Relaxed crystal structures

Ba3Sr3Sb2N2 (R-3m), relaxed in r2SCAN:
{"group": "R-3m", "cell": {"a": 7.565, "c": 18.609}, "sites": [["Sr", "9e", 0.5, 0, 0], ["Ba", "9d", 0.5, 0, 0.5], ["Sb", "3a", 0, 0, 0], ["Sb", "3b", 0, 0, 0.5], ["N", "6c", 0, 0, 0.2563]]}
